Relaxed point defects in Cu2HgGeTeS3 (Cm)

Each is one defect in a periodic cell, named by the atoms that it adds and removes. Nearby atoms may have rearranged, and its site needn't be the most stable one. Unless it was free, the lattice is the bulk crystal's, which may come from another functional.

Co in place of one Cu atom (CoCu11Ge6Hg6S18Te6, charge +1, atomic moments summing to 2.8 μB), relaxed in r2SCAN:
48
Lattice="3.8908 -8.0132 -5.4373 4.1637 -8.0132 5.4288 -8.0545 -8.0132 0.0085" pbc="T T T"
S -2.171 -13.836 -4.303
S 1.873 -9.825 -4.319
Ge -2.248 -11.991 -2.918
Hg 1.97 -12.026 -2.869
Ge 1.808 -8.031 -2.925
Hg -2.05 -16.072 -2.837
S 0.085 -8.02 -1.451
S 0.082 -16.049 -1.431
S -3.948 -12.044 -1.419
S 4.11 -12.042 -1.439
Te -0.238 -20 -1.288
Te 3.773 -16.037 -1.258
Te -0.258 -12.028 -1.28
Te -4.275 -8.036 -1.268
Te 3.782 -8.018 -1.274
Te -0.253 -4.006 -1.278
Co 0.012 -22.235 -0.031
Cu 4.054 -18.273 -0.009
Cu 0.033 -14.251 -0.014
Cu -4.014 -13.812 0.025
Cu 4.063 -13.809 0
Cu -3.997 -10.257 0.009
Cu 4.047 -10.254 -0.02
Cu 0.019 -9.799 -0.011
Cu 0.007 -6.239 -0.004
Cu -4.039 -5.818 -0.006
Cu -0.004 -1.783 0.006
Cu 0.022 -17.793 0.051
S 2.03 -18.225 1.105
S -2.03 -17.803 1.113
S -1.995 -14.201 1.103
S 6.068 -14.211 1.104
S 2.025 -13.805 1.101
S -6.028 -10.236 1.111
S 2.025 -10.214 1.093
S -2.01 -9.804 1.107
S -2.022 -6.214 1.106
S 2.006 -5.825 1.111
Ge -2.082 -15.994 2.497
Hg -1.886 -11.992 2.533
Ge 1.924 -12.012 2.502
Ge -2.092 -8.005 2.511
Hg 2.047 -8.033 2.532
Ge 1.914 -4.023 2.492
Hg -1.913 -19.952 2.604
Hg 2.105 -15.99 2.553
S -3.821 -16.033 4.017
S 0.214 -12.043 4.002

Cr in place of one Cu atom (CrCu11Ge6Hg6S18Te6, charge +3, atomic moments summing to 3.4 μB), loosely relaxed in r2SCAN:
48
Lattice="3.8908 -8.0132 -5.4373 4.1637 -8.0132 5.4288 -8.0545 -8.0132 0.0085" pbc="T T T"
S -2.065 -13.795 -4.329
S 1.88 -9.828 -4.293
Hg -2.062 -16.063 -2.878
Hg 1.953 -12.053 -2.884
Ge -2.205 -11.95 -2.918
Ge 1.751 -8.037 -2.9
S 0.062 -16.069 -1.449
S -3.934 -12.049 -1.436
S 4.096 -12.033 -1.438
S 0.051 -8.035 -1.417
Te 3.751 -16.014 -1.256
Te -0.246 -12.038 -1.278
Te -4.274 -8.036 -1.257
Te 3.767 -8.001 -1.293
Te -0.248 -20.028 -1.248
Te -0.274 -3.993 -1.248
Cu 4.068 -18.255 -0.015
Cu 0.047 -17.791 0.038
Cu 0.023 -14.273 -0.031
Cu -4.004 -13.804 0.009
Cu 3.989 -13.78 -0.004
Cu -3.982 -10.274 -0.004
Cu 4.052 -10.24 -0.044
Cu 0.014 -9.82 -0.011
Cu 0.03 -6.242 -0.016
Cu -3.945 -5.795 -0.032
Cu 0 -1.745 0.021
Cr 0.006 -22.356 0.092
S 2.049 -18.187 1.102
S -2.014 -17.8 1.09
S -1.993 -14.195 1.087
S 1.984 -13.81 1.124
S -5.993 -10.254 1.126
S 2.033 -10.219 1.066
S -2.001 -9.83 1.129
S -1.981 -6.218 1.099
S 2.024 -5.838 1.107
S 5.942 -14.19 1.17
Ge -2.05 -15.99 2.473
Hg -1.893 -12.006 2.544
Ge 1.94 -11.998 2.499
Hg 1.988 -8.063 2.473
Ge -2.106 -8.009 2.504
Ge 1.906 -4.049 2.5
Hg 2.096 -15.984 2.559
Hg -1.925 -19.86 2.653
S -3.818 -16.079 3.953
S 0.231 -12.022 4

Cr in place of one Cu atom (CrCu11Ge6Hg6S18Te6, charge +1, atomic moments summing to 3.3 μB), loosely relaxed in r2SCAN:
48
Lattice="3.8908 -8.0132 -5.4373 4.1637 -8.0132 5.4288 -8.0545 -8.0132 0.0085" pbc="T T T"
S -2.052 -13.748 -4.284
S 1.882 -9.8 -4.306
Hg -2.077 -16.011 -2.882
Hg 1.972 -12.015 -2.878
Ge -2.212 -11.943 -2.876
Ge 1.751 -8.017 -2.892
S 0.061 -16.082 -1.442
S -3.94 -12.025 -1.415
S 4.11 -12.046 -1.433
S 0.055 -8.02 -1.399
Te -0.233 -20.055 -1.266
Te 3.74 -16.022 -1.265
Te -4.318 -8.016 -1.263
Te 3.754 -8.012 -1.28
Te -0.265 -3.986 -1.264
Te -0.24 -12.022 -1.246
Cr 0.084 -22.417 0.007
Cu 4.068 -18.242 -0.001
Cu 0.063 -17.813 0.042
Cu 0.024 -14.278 -0.028
Cu -3.996 -13.807 0.003
Cu 4.001 -13.8 0.01
Cu -3.993 -10.237 0.005
Cu 4.069 -10.244 -0.034
Cu 0.004 -9.802 0.018
Cu 0.024 -6.216 0.003
Cu -3.954 -5.776 -0.019
Cu 0.017 -1.72 0.019
S 2.057 -18.187 1.13
S -1.996 -17.842 1.081
S -1.992 -14.214 1.089
S 1.994 -13.818 1.123
S -6.002 -10.238 1.14
S 2.04 -10.238 1.063
S -2.016 -9.821 1.125
S -1.993 -6.215 1.115
S 2.032 -5.813 1.084
S 5.97 -14.203 1.169
Hg 1.935 -8.046 2.422
Ge -2.066 -16.029 2.45
Hg -1.882 -12.004 2.539
Ge 1.935 -12.006 2.502
Ge -2.109 -8.013 2.51
Ge 1.907 -4.048 2.503
Hg -1.924 -19.966 2.62
Hg 2.085 -15.977 2.593
S 4.174 -8.123 3.84
S 0.23 -12.011 4

Cr in place of one Cu atom (CrCu11Ge6Hg6S18Te6, charge -1, atomic moments summing to 3.3 μB), loosely relaxed in r2SCAN:
48
Lattice="3.8908 -8.0132 -5.4373 4.1637 -8.0132 5.4288 -8.0545 -8.0132 0.0085" pbc="T T T"
S -1.954 -13.711 -4.235
S 1.699 -9.925 -4.227
Hg -2.041 -16.064 -2.891
Hg 1.985 -12.197 -2.881
Ge -2.141 -11.869 -2.918
Ge 1.662 -8.081 -2.915
Te 3.991 -16.07 -1.522
S 0.165 -15.993 -1.539
S 4.128 -12.092 -1.484
S -3.933 -11.996 -1.503
Te -4.64 -8.029 -1.409
S 0.027 -8.04 -1.357
Te 3.734 -8.007 -1.364
Te -0.147 -20.012 -1.303
Te -0.207 -3.946 -1.272
Te -0.197 -11.988 -1.242
Cu -3.976 -5.864 -0.153
Cu 4.005 -18.241 -0.135
Cu 0.129 -17.735 -0.097
Cu 3.903 -13.922 -0.135
Cu -4.037 -13.772 -0.061
Cu 4.042 -10.26 -0.103
Cu -4.063 -10.175 -0.077
Cu 0.077 -14.284 -0.039
Cu 0.092 -6.177 -0.022
Cu 0.017 -9.812 0.078
Cu -0.103 -1.89 0.272
Cr -0.109 -21.983 0.637
S -1.949 -17.852 0.841
S -1.997 -14.228 0.913
S -1.991 -6.249 0.986
S 2.071 -18.127 1.082
S 2.006 -13.87 1.115
S 2.065 -10.212 1.101
S -2.071 -9.856 1.069
S 2.053 -5.875 1.138
S -6.035 -10.306 1.156
S 5.707 -14.193 1.267
Ge -2.596 -16.062 2.277
Hg -1.873 -12.202 2.442
Ge 1.986 -12.025 2.441
Ge -2.01 -8.038 2.413
Hg -1.92 -19.716 2.529
Ge 1.995 -4.084 2.514
Hg 2.743 -8.04 2.739
Hg 1.944 -15.999 2.783
S 0.244 -12.05 3.911
S -3.755 -15.878 4.913

Cr in place of one Cu atom (CrCu11Ge6Hg6S18Te6, atomic moments summing to 3.9 μB), loosely relaxed in r2SCAN:
48
Lattice="3.8908 -8.0132 -5.4373 4.1637 -8.0132 5.4288 -8.0545 -8.0132 0.0085" pbc="T T T"
S -1.996 -13.729 -4.271
S 1.864 -9.812 -4.309
Hg -2.132 -15.99 -2.926
Hg 1.98 -12.004 -2.864
Ge -2.202 -11.93 -2.895
Ge 1.754 -8.024 -2.892
S 0.041 -16.063 -1.461
S -3.934 -12.016 -1.425
S 4.117 -12.045 -1.436
S 0.056 -8.04 -1.393
Te -0.252 -20.095 -1.285
Te 3.75 -16.021 -1.291
Te -4.325 -7.992 -1.263
Te 3.741 -8.011 -1.265
Te -0.269 -4.019 -1.275
Te -0.239 -12 -1.237
Cu 4.048 -18.236 -0.005
Cu 0.035 -17.85 -0.03
Cu 0.022 -14.274 -0.034
Cu -3.995 -13.793 0.008
Cu 4.007 -13.808 0.01
Cu -4.016 -10.226 0.002
Cu 4.07 -10.249 -0.029
Cu 0.045 -6.235 -0.002
Cu -3.916 -5.76 -0.015
Cu -0.006 -1.776 0.029
Cr 0.133 -22.502 0.117
Cu -0.003 -9.8 0.056
S 2.034 -18.163 1.114
S -1.989 -17.851 1.07
S -1.993 -14.219 1.088
S 1.989 -13.816 1.111
S -6.036 -10.205 1.115
S 2.04 -10.226 1.083
S -2.036 -9.812 1.13
S -1.964 -6.205 1.12
S 2.028 -5.781 1.091
S 5.977 -14.225 1.164
Ge -2.085 -16.043 2.45
Ge 1.931 -12.005 2.495
Ge -2.121 -8.004 2.514
Hg 2.016 -7.997 2.468
Ge 1.939 -3.994 2.507
Hg -1.924 -19.98 2.592
Hg 2.088 -15.984 2.59
Hg -1.921 -12.009 2.562
S -3.853 -16.174 3.859
S 0.225 -12.006 3.992

Cr in place of one Cu atom (CrCu11Ge6Hg6S18Te6, charge +2, atomic moments summing to 2.5 μB), loosely relaxed in r2SCAN:
48
Lattice="3.8908 -8.0132 -5.4373 4.1637 -8.0132 5.4288 -8.0545 -8.0132 0.0085" pbc="T T T"
S -2.085 -13.792 -4.319
S 1.876 -9.823 -4.306
Hg -2.064 -16.068 -2.863
Hg 1.968 -12.042 -2.879
Ge -2.223 -11.945 -2.914
Ge 1.764 -8.043 -2.898
S 0.072 -16.069 -1.445
S -3.928 -12.037 -1.421
S 4.101 -12.042 -1.432
S 0.06 -8.032 -1.415
Te -0.242 -20.04 -1.259
Te 3.755 -16.024 -1.257
Te -0.251 -12.037 -1.286
Te -4.288 -8.036 -1.263
Te 3.76 -7.998 -1.294
Te -0.277 -3.989 -1.261
Cu 4.071 -18.255 -0.013
Cu 0.049 -17.8 0.038
Cu 0.024 -14.266 -0.029
Cu -4.006 -13.806 0.01
Cu 4.009 -13.803 -0.004
Cu -3.975 -10.252 0.011
Cu 4.051 -10.234 -0.049
Cu 0.015 -9.822 -0.006
Cu 0.025 -6.231 -0.014
Cu -3.979 -5.805 -0.018
Cu 0.002 -1.737 0.016
Cr 0.006 -22.366 0.071
S 2.051 -18.19 1.1
S -2.016 -17.804 1.078
S -1.995 -14.193 1.092
S 1.995 -13.811 1.116
S -5.994 -10.258 1.129
S 2.036 -10.22 1.065
S -1.999 -9.825 1.135
S -1.994 -6.212 1.098
S 2.027 -5.833 1.102
S 5.953 -14.193 1.177
Ge -2.045 -15.995 2.462
Ge 1.927 -12.002 2.497
Hg 1.977 -8.059 2.461
Ge -2.096 -8.004 2.506
Ge 1.897 -4.055 2.502
Hg 2.098 -15.981 2.569
Hg -1.886 -12.005 2.551
Hg -1.907 -19.854 2.662
S -3.824 -16.086 3.93
S 0.231 -12.027 4.005

Mn in place of one Cu atom (Cu11Ge6Hg6MnS18Te6, charge +4, atomic moments summing to 3.7 μB), loosely relaxed in r2SCAN:
48
Lattice="3.8908 -8.0132 -5.4373 4.1637 -8.0132 5.4288 -8.0545 -8.0132 0.0085" pbc="T T T"
S 1.88 -9.83 -4.306
S -2.043 -13.803 -4.239
Hg -2.063 -16.098 -2.855
Ge -2.214 -11.968 -2.895
Hg 1.955 -12.036 -2.9
Ge 1.771 -8.037 -2.91
S 0.07 -16.021 -1.441
S -3.947 -12.031 -1.422
S 4.095 -12.035 -1.443
S 0.056 -8.057 -1.426
Te -0.238 -19.959 -1.302
Te 3.783 -16.025 -1.263
Te -0.211 -12.002 -1.252
Te -4.277 -8.012 -1.253
Te 3.787 -8.01 -1.271
Te -0.249 -4.054 -1.25
Mn 0.02 -22.334 0.025
Cu 4.053 -18.265 -0.015
Cu 0.047 -17.762 0.021
Cu 0.016 -14.25 -0.018
Cu -4.005 -13.798 0.003
Cu 3.988 -13.78 -0.009
Cu -3.991 -10.255 -0.005
Cu 4.068 -10.25 -0.032
Cu 0.017 -9.793 0.037
Cu 0.05 -6.287 -0.009
Cu -3.953 -5.78 -0.02
Cu -0.005 -1.815 0.005
S 2.039 -18.207 1.11
S -1.989 -17.821 1.095
S -2.007 -14.209 1.092
S 1.988 -13.821 1.116
S -6.034 -10.215 1.087
S 2.05 -10.219 1.092
S -2.017 -9.811 1.133
S -1.98 -6.211 1.1
S 2.025 -5.797 1.102
S 5.943 -14.202 1.185
Ge -2.083 -16.015 2.48
Hg 2.073 -16.005 2.544
Hg -1.903 -12.024 2.543
Ge 1.926 -12.012 2.505
Ge -2.094 -7.993 2.513
Hg 2 -8.017 2.48
Ge 1.91 -3.987 2.488
Hg -1.933 -19.905 2.617
S -3.857 -16.157 3.901
S 0.206 -12.025 3.995

Mn in place of one Cu atom (Cu11Ge6Hg6MnS18Te6, charge +2, atomic moments summing to 3.7 μB), loosely relaxed in r2SCAN:
48
Lattice="3.8908 -8.0132 -5.4373 4.1637 -8.0132 5.4288 -8.0545 -8.0132 0.0085" pbc="T T T"
S 1.877 -9.823 -4.308
S -2.051 -13.789 -4.242
Hg 1.96 -12.038 -2.881
Ge -2.218 -11.941 -2.892
Ge 1.761 -8.039 -2.902
Hg -2.049 -16.091 -2.836
S 0.087 -16.039 -1.433
S -3.94 -12.03 -1.416
S 4.104 -12.034 -1.442
S 0.061 -8.042 -1.417
Te -0.26 -19.959 -1.318
Te 3.755 -16.028 -1.262
Te -0.246 -12.014 -1.255
Te -4.286 -8.022 -1.267
Te 3.76 -8.011 -1.277
Te -0.267 -4.035 -1.276
Mn 0.029 -22.348 0.035
Cu 4.058 -18.262 -0.011
Cu 0.048 -17.786 0.027
Cu 0.024 -14.254 -0.014
Cu -4.006 -13.808 0.006
Cu 4.01 -13.796 -0.014
Cu -3.993 -10.249 0.008
Cu 4.059 -10.249 -0.028
Cu 0.02 -9.807 0.015
Cu 0.028 -6.252 -0.01
Cu -3.967 -5.8 -0.019
Cu -0.007 -1.811 0.005
S 2.042 -18.192 1.105
S -2.001 -17.816 1.091
S -2 -14.203 1.089
S 2 -13.814 1.117
S -6.028 -10.222 1.098
S 2.038 -10.221 1.081
S -2.01 -9.817 1.124
S -1.987 -6.212 1.103
S 2.021 -5.81 1.098
S 5.957 -14.199 1.18
Ge -2.065 -16.01 2.469
Hg -1.886 -12.012 2.541
Ge 1.934 -12.007 2.501
Ge -2.096 -8.005 2.507
Hg 1.994 -8.028 2.471
Ge 1.904 -4.008 2.483
Hg -1.924 -19.901 2.632
Hg 2.095 -15.987 2.561
S -3.839 -16.15 3.905
S 0.223 -12.027 4.001

Mn in place of one Cu atom (Cu11Ge6Hg6MnS18Te6, atomic moments summing to 3.8 μB), loosely relaxed in r2SCAN:
48
Lattice="3.8908 -8.0132 -5.4373 4.1637 -8.0132 5.4288 -8.0545 -8.0132 0.0085" pbc="T T T"
S -2.078 -13.798 -4.277
S 1.849 -9.836 -4.305
Hg -2.039 -16.078 -2.863
Hg 1.96 -12.056 -2.885
Ge -2.208 -11.951 -2.906
Ge 1.76 -8.058 -2.894
S 4.107 -12.052 -1.455
S 0.084 -16.028 -1.437
S -3.928 -12.027 -1.417
S 0.053 -8.041 -1.416
Te -0.206 -20.002 -1.34
Te 3.776 -16.024 -1.272
Te -0.238 -11.996 -1.258
Te 3.787 -8.011 -1.29
Te -0.239 -4.023 -1.271
Te -4.283 -8.01 -1.243
Cu 4.049 -10.257 -0.054
Cu 4.041 -18.251 -0.009
Cu 0.027 -17.797 0.007
Cu 0.003 -14.239 -0.016
Cu -4.013 -13.803 0.002
Cu 3.98 -13.799 -0.006
Cu -4.003 -10.236 -0.001
Cu 0.027 -9.795 0.039
Cu 0.036 -6.247 -0.002
Cu -3.981 -5.782 -0.019
Cu -0.014 -1.813 0.043
Mn -0.015 -22.318 0.083
S -2.016 -17.889 1.044
S 2.021 -18.187 1.094
S -2.014 -14.185 1.083
S 1.98 -13.806 1.111
S -6.036 -10.244 1.102
S 2.046 -10.207 1.099
S -2.016 -9.796 1.115
S -1.99 -6.212 1.1
S 2.019 -5.814 1.097
S 5.921 -14.216 1.193
Ge -2.075 -16.041 2.461
Hg -1.846 -12.022 2.479
Ge 1.945 -12.003 2.507
Ge -2.087 -8 2.506
Hg 2.08 -8.015 2.54
Ge 1.925 -4.024 2.491
Hg -1.888 -19.907 2.6
Hg 2.067 -15.992 2.56
S -3.835 -16.095 4.011
S 0.23 -12.015 4.003

Mn in place of one Cu atom (Cu11Ge6Hg6MnS18Te6, charge -2, atomic moments summing to 3.7 μB), loosely relaxed in r2SCAN:
48
Lattice="3.8908 -8.0132 -5.4373 4.1637 -8.0132 5.4288 -8.0545 -8.0132 0.0085" pbc="T T T"
S 1.863 -10.18 -4.432
S -2.024 -13.761 -4.192
Ge 1.324 -8.053 -3.289
Hg 1.967 -12.102 -2.891
Ge -2.177 -11.926 -2.862
Hg -2.14 -16.085 -2.631
Hg -1.954 -7.951 -2.503
S 4.116 -12.007 -1.495
Te 3.468 -7.979 -1.537
Te -0.082 -19.963 -1.393
S 0.113 -16.022 -1.443
S -3.935 -11.979 -1.424
Te -4.433 -8.013 -1.371
Te -0.107 -4.089 -1.308
Te 3.754 -16.041 -1.202
Te -0.193 -12.002 -1.22
S 0.119 -8.083 -1.126
Cu 4.013 -10.118 -0.181
Cu -4.082 -13.868 -0.125
Cu 4.015 -18.359 -0.048
Cu 0.126 -17.79 0.022
Cu 0.099 -14.256 0.008
Cu 3.984 -13.736 -0.029
Cu -4.032 -10.179 -0.01
Cu -4.013 -5.848 -0.041
Mn 0.034 -22.16 0.125
Cu 0.05 -6.225 0.125
Cu 0.02 -1.924 0.084
Cu 0.062 -9.881 0.202
S -1.989 -17.79 0.856
S -2.016 -14.206 0.893
S 6.014 -13.807 1.02
S -6.014 -10.235 1.145
S -2.061 -9.825 1.142
S -2.027 -6.254 1.12
S 2.068 -18.147 1.176
S 2.038 -13.86 1.162
S 2.114 -10.205 1.16
S 2.058 -5.853 1.163
Hg -1.826 -19.742 2.446
Ge -2.34 -16.022 2.376
Hg -1.782 -12.176 2.366
Ge 2.04 -12.04 2.527
Ge -2.065 -8.034 2.508
Ge 1.977 -4.018 2.511
Hg 2.126 -8.023 2.675
S 0.247 -12.097 3.932
S 4.098 -8.056 4.307

Mn in place of one Cu atom (Cu11Ge6Hg6MnS18Te6, charge -4, atomic moments summing to 3.7 μB), loosely relaxed in r2SCAN:
48
Lattice="3.8908 -8.0132 -5.4373 4.1637 -8.0132 5.4288 -8.0545 -8.0132 0.0085" pbc="T T T"
S -2.006 -14.383 -4.591
S 1.939 -9.692 -4.574
Ge 1.382 -7.825 -3.159
Ge -2.451 -12.088 -3.147
Ge 1.633 -15.77 -2.868
Hg -5.789 -12.144 -2.876
Hg 1.73 -11.505 -2.836
Hg -2.225 -15.867 -2.582
Hg -1.408 -8.107 -2.642
Te 0.105 -19.945 -1.558
Te -4.076 -8.125 -1.582
S 4.04 -11.965 -1.492
Te 3.718 -15.984 -1.354
S 0.015 -15.935 -1.299
Te -0.422 -11.984 -1.282
Te 3.441 -8.01 -1.343
Te -0.031 -4.219 -1.293
S -3.95 -11.972 -1.153
S 0.171 -8.204 -0.645
Mn 0.156 -22.319 -0.278
Cu 4.04 -18.251 -0.065
Cu 3.962 -13.749 -0.075
Cu -3.912 -5.979 -0.123
Cu 0.071 -1.937 -0.104
Cu 0.138 -17.861 -0.012
Cu -4.145 -13.886 0.022
Cu 4.004 -10.212 -0.022
Cu -4.295 -10.114 0.044
Cu 0.033 -14.122 0.099
Cu -0.124 -6.233 0.329
Cu -0.305 -10.063 0.515
S 6.137 -14.004 0.765
S -1.969 -18.014 0.988
S -2.129 -14.406 1.011
S 2.131 -17.992 1.132
S 2.044 -13.884 1.213
S 2.015 -10.358 1.224
S -2.441 -9.472 1.23
S -6.16 -10.139 1.283
S -2.125 -5.904 1.312
S 1.959 -5.74 1.263
Hg -1.349 -11.957 2.047
Ge -1.974 -16.176 2.324
Hg 2.026 -8.058 2.478
Ge 2.072 -12.125 2.625
Ge 1.974 -3.927 2.605
S -3.755 -16.278 3.77
S 0.392 -12.103 4.117

Mn in place of one Cu atom (Cu11Ge6Hg6MnS18Te6, charge -3, atomic moments summing to 4.5 μB), loosely relaxed in r2SCAN:
48
Lattice="3.8908 -8.0132 -5.4373 4.1637 -8.0132 5.4288 -8.0545 -8.0132 0.0085" pbc="T T T"
S 1.635 -10.388 -4.214
S -1.962 -13.682 -4.136
Ge 1.523 -8.077 -3.422
Hg 1.982 -12.438 -2.878
Ge -2.126 -11.834 -2.846
Hg -2.072 -16.079 -2.654
Hg -2.172 -7.969 -2.411
S 0.221 -16.043 -1.532
S 4.126 -12.06 -1.507
S -3.938 -11.913 -1.465
Te 3.536 -7.992 -1.537
Te -0.072 -20.041 -1.367
Te 4.006 -16.06 -1.371
Te -4.73 -8.01 -1.439
S 0.111 -8.027 -1.386
Te -0.156 -11.982 -1.18
Te -0.196 -3.927 -1.241
Cu -4.125 -13.807 -0.189
Cu 3.967 -10.173 -0.195
Cu 3.974 -18.345 -0.139
Cu 0.152 -17.792 -0.061
Cu 3.984 -13.807 -0.053
Cu 0.155 -6.189 -0.058
Cu -4.029 -5.877 -0.128
Cu 0.167 -14.314 -0.047
Cu -4.064 -10.129 -0.014
Cu 0.132 -9.777 0.049
Mn -0.073 -21.982 0.538
Cu -0.143 -2.022 0.487
S -1.989 -17.696 0.74
S -1.995 -14.22 0.747
S -1.99 -6.384 0.949
S -2.024 -9.868 1.045
S 2.065 -18.111 1.134
S 2.043 -13.869 1.14
S -6.031 -10.324 1.202
S 2.103 -10.161 1.159
S 2.067 -5.925 1.162
S 5.82 -13.628 1.292
Ge -2.624 -15.962 2.14
Hg -1.865 -12.227 2.282
Ge -1.935 -8.096 2.43
Hg -1.947 -19.465 2.531
Ge 2.014 -12.027 2.467
Ge 1.997 -4.114 2.517
Hg 2.751 -8.039 2.867
S 0.197 -12.103 3.851
S 4.143 -8.016 5.039

Mn in place of one Cu atom (Cu11Ge6Hg6MnS18Te6, charge -1, atomic moments summing to 3.1 μB), loosely relaxed in r2SCAN:
48
Lattice="3.8908 -8.0132 -5.4373 4.1637 -8.0132 5.4288 -8.0545 -8.0132 0.0085" pbc="T T T"
S -2.046 -13.753 -4.262
S 1.831 -9.853 -4.297
Hg -2.062 -16.046 -2.935
Hg 2.008 -12.043 -2.851
Ge -2.212 -11.922 -2.897
Ge 1.782 -8.077 -2.877
S 0.064 -16.024 -1.442
S 4.129 -12.051 -1.432
S -3.937 -12.017 -1.409
S 0.07 -8.046 -1.403
Te -0.202 -20.002 -1.308
Te 3.802 -16.037 -1.299
Te -0.213 -11.994 -1.271
Te -4.283 -7.999 -1.278
Te 3.806 -8.019 -1.275
Te -0.225 -4.022 -1.267
Cu 4.033 -18.254 -0.011
Cu 0.015 -17.786 0.003
Cu -0.006 -14.245 -0.021
Cu -4.024 -13.799 0.004
Cu 3.987 -13.824 -0.022
Cu 4.048 -10.263 -0.033
Cu -4.036 -10.211 -0.007
Cu 0.006 -9.802 0.047
Cu 0.019 -6.25 -0.006
Cu -3.962 -5.791 -0.019
Mn 0.015 -22.283 0.117
Cu -0.035 -1.813 0.054
S 2.017 -18.172 1.1
S -2.011 -17.925 1.053
S -2.019 -14.159 1.08
S 1.978 -13.808 1.096
S -6.06 -10.2 1.101
S 2.025 -10.241 1.102
S -2.039 -9.784 1.115
S -1.99 -6.205 1.114
S 2.002 -5.869 1.081
S 5.919 -14.246 1.188
Ge -2.126 -16.042 2.453
Hg 2.106 -15.982 2.549
Hg -1.864 -12.015 2.486
Ge 1.954 -12.02 2.506
Ge -2.098 -7.995 2.518
Hg 2.112 -8.017 2.497
Ge 1.948 -4.029 2.465
Hg -1.883 -19.963 2.57
S 0.241 -12.023 4.001
S -3.861 -16.078 4.06

Mn in place of one Cu atom (Cu11Ge6Hg6MnS18Te6, charge +1, atomic moments summing to 4.5 μB), loosely relaxed in r2SCAN:
48
Lattice="3.8908 -8.0132 -5.4373 4.1637 -8.0132 5.4288 -8.0545 -8.0132 0.0085" pbc="T T T"
S -2.055 -13.808 -4.262
S 1.875 -9.834 -4.325
Ge -2.218 -11.961 -2.905
Hg 1.964 -12.046 -2.887
Ge 1.765 -8.06 -2.908
Hg -2.044 -16.1 -2.837
S 0.092 -16.051 -1.441
S -3.936 -12.041 -1.428
S 4.103 -12.046 -1.449
S 0.064 -8.051 -1.427
Te -0.259 -19.982 -1.337
Te 3.753 -16.045 -1.27
Te -0.248 -12.027 -1.272
Te -4.285 -8.036 -1.278
Te 3.759 -8.019 -1.293
Te -0.27 -4.043 -1.285
Mn 0.024 -22.356 0.026
Cu 4.06 -18.27 -0.015
Cu 0.046 -17.799 0.025
Cu 0.021 -14.259 -0.021
Cu -4.007 -13.815 0.003
Cu 4.001 -13.81 -0.017
Cu -3.988 -10.255 0
Cu 4.058 -10.251 -0.04
Cu 0.016 -9.816 0.013
Cu 0.032 -6.258 -0.015
Cu -3.97 -5.812 -0.028
Cu -0.001 -1.819 0.009
S 2.041 -18.209 1.099
S -2.006 -17.824 1.073
S -2.002 -14.217 1.085
S 1.994 -13.823 1.104
S -6.023 -10.239 1.093
S 2.038 -10.229 1.074
S -2.011 -9.824 1.112
S -1.988 -6.224 1.094
S 2.02 -5.82 1.086
S 5.955 -14.217 1.174
Ge -2.053 -16.026 2.458
Hg -1.875 -12.018 2.53
Ge 1.929 -12.017 2.486
Ge -2.095 -8.015 2.496
Hg 1.999 -8.034 2.47
Ge 1.896 -4.025 2.474
Hg -1.918 -19.902 2.629
Hg 2.103 -15.995 2.556
S -3.831 -16.161 3.896
S 0.227 -12.037 3.991
